Relaxed structures from a DFT study of B on Ga's site next to interstitial N in GaN (P63mc)

They can include metastable forms, forms that only their symmetry keeps from distorting, and reference structures, such as a clean host or a free molecule. Many lattices were held, and may come from another functional. Learned potentials proposed many of the starting structures, and made any amorphous part.

A supercell with the defect (1 B, 77 Ga and 79 N atoms, charge +2, net moment 1 μB), relaxed in HSE06:
157
Lattice="11.1438 -2.7574 5.1846 -1.592 -8.2721 10.3692 6.3679 -5.5148 -10.3692" pbc="T T T"
N 7.985 -6.455 -8.457
Ga 6.375 -7.353 -7.781
N 12.733 -7.353 -5.833
N 6.366 -7.334 -5.828
N 9.552 -7.344 -5.823
N 4.745 -4.577 -5.78
Ga 6.359 -9.173 -5.19
Ga 9.557 -9.179 -5.185
Ga 4.769 -6.433 -5.181
Ga 7.959 -6.429 -5.182
Ga 11.147 -6.438 -5.177
N 6.353 -9.168 -3.235
N 9.564 -9.16 -3.23
N 12.745 -9.18 -3.219
N 15.929 -9.19 -3.227
N 4.762 -6.437 -3.223
N 7.956 -6.421 -3.226
N 11.156 -6.425 -3.217
N 6.328 -3.675 -3.226
N 3.182 -3.621 -2.995
Ga 4.772 -10.098 -2.595
Ga 11.15 -10.086 -2.593
Ga 14.331 -10.11 -2.589
Ga 7.961 -10.032 -2.592
Ga 15.911 -7.353 -2.575
Ga 6.368 -7.347 -2.588
Ga 9.56 -7.331 -2.588
Ga 12.748 -7.345 -2.57
Ga 7.961 -4.591 -2.589
Ga 4.808 -4.655 -2.522
B 3.183 -2.41 -2.166
N 6.39 -12.9 -0.658
N 3.184 -2.087 -0.742
N 4.789 -10.133 -0.64
N 7.97 -10.113 -0.639
N 11.144 -10.117 -0.637
N 14.326 -10.11 -0.634
N 3.189 -7.377 -0.628
N 6.388 -7.371 -0.636
N 9.569 -7.344 -0.631
N 12.763 -7.339 -0.589
N 4.805 -4.655 -0.591
N 7.972 -4.592 -0.635
N 11.162 -4.581 -0.627
Ga 4.779 -11.967 0.005
Ga 11.138 -11.959 -0.003
Ga 7.962 -11.945 0.007
Ga 14.319 -11.948 -0.003
Ga 6.377 -9.204 0.004
Ga 9.559 -9.187 0.003
Ga 12.739 -9.197 0.007
Ga 4.797 -6.49 0.022
Ga 7.971 -6.437 0.002
Ga 11.158 -6.43 0.002
Ga 6.379 -3.701 0.02
Ga 1.61 -0.952 -0.032
Ga 14.327 -6.393 0.066
Ga 3.189 -3.841 0.088
N 7.96 -11.955 1.949
N 11.135 -11.969 1.946
N 9.63 -3.677 1.948
N 4.776 -11.963 1.961
N 14.319 -11.96 1.952
N 3.187 -9.197 1.955
N 6.372 -9.197 1.958
N 9.558 -9.19 1.956
N 12.738 -9.207 1.964
N 1.583 -6.437 1.953
N 4.79 -6.445 1.965
N 7.976 -6.43 1.956
N 11.186 -6.432 1.962
N 3.195 -3.707 1.996
N 6.396 -3.684 1.961
Ga 6.372 -12.882 2.583
Ga 9.543 -12.889 2.58
Ga 12.73 -12.882 2.589
Ga 4.781 -10.118 2.581
Ga 7.962 -10.114 2.592
Ga 11.134 -10.134 2.591
Ga 14.325 -10.133 2.604
Ga 6.382 -7.359 2.596
Ga 9.554 -7.356 2.595
Ga 3.183 -7.344 2.567
Ga 1.58 -4.603 2.605
Ga 4.805 -4.612 2.615
Ga 7.993 -4.598 2.599
Ga 11.167 -4.632 2.605
Ga 3.188 -1.858 2.602
Ga 6.365 -1.846 2.586
Ga 12.701 -7.419 2.662
N 14.338 -15.634 4.539
N 6.354 -12.866 4.539
N 9.54 -12.882 4.534
N 12.734 -12.882 4.544
N 1.588 -10.121 4.509
N 7.944 -10.112 4.546
N 11.125 -10.134 4.543
N 9.553 -7.353 4.544
N 3.176 -7.313 4.52
N 6.369 -7.35 4.548
N 1.588 -4.566 4.547
N 7.978 -4.592 4.548
N 11.174 -4.61 4.528
N 4.753 -10.101 4.558
N 12.716 -7.413 4.591
N 4.788 -4.586 4.56
Ga 3.152 -9.151 5.043
Ga 12.737 -14.72 5.175
Ga 7.953 -11.953 5.173
Ga 11.132 -11.969 5.172
Ga 14.332 -11.974 5.18
Ga 4.765 -11.95 5.18
Ga 6.356 -9.185 5.172
Ga 9.539 -9.196 5.174
Ga 12.72 -9.25 5.195
Ga 11.141 -6.459 5.204
Ga 1.585 -6.393 5.162
Ga 4.781 -6.422 5.172
Ga 7.962 -6.432 5.185
Ga 6.381 -3.669 5.191
Ga 9.563 -3.675 5.189
N 0.322 -9.045 7.029
N 2.86 -9.046 7.029
N 12.739 -14.719 7.129
N 7.946 -11.942 7.133
N 11.137 -11.946 7.134
N 6.287 -9.187 7.133
N 9.519 -9.184 7.128
N 4.766 -6.425 7.13
N 7.946 -6.434 7.138
N 11.139 -6.433 7.144
N 1.588 -6.331 7.119
N 1.591 -9.479 7.386
Ga 12.732 -12.885 7.729
Ga 11.124 -10.095 7.743
Ga 9.545 -12.86 7.765
Ga 4.751 -10.145 7.784
Ga 7.93 -10.105 7.765
Ga 6.353 -7.343 7.777
Ga 9.538 -7.347 7.775
Ga 0.028 -7.215 7.78
Ga 3.149 -7.213 7.779
N 4.748 -10.127 9.707
N 7.946 -10.105 9.719
N 11.139 -10.069 9.697
N 3.161 -7.386 9.707
N 6.356 -7.358 9.725
N 9.545 -7.341 9.727
Ga 11.171 -11.904 10.228
Ga 3.17 -9.224 10.334
Ga 9.538 -9.174 10.346
Ga 7.97 -11.939 10.359
Ga 6.358 -9.19 10.361
N 3.167 -9.218 12.276
N 6.368 -9.208 12.312
N 9.555 -9.191 12.306
Ga 7.968 -10.107 12.96
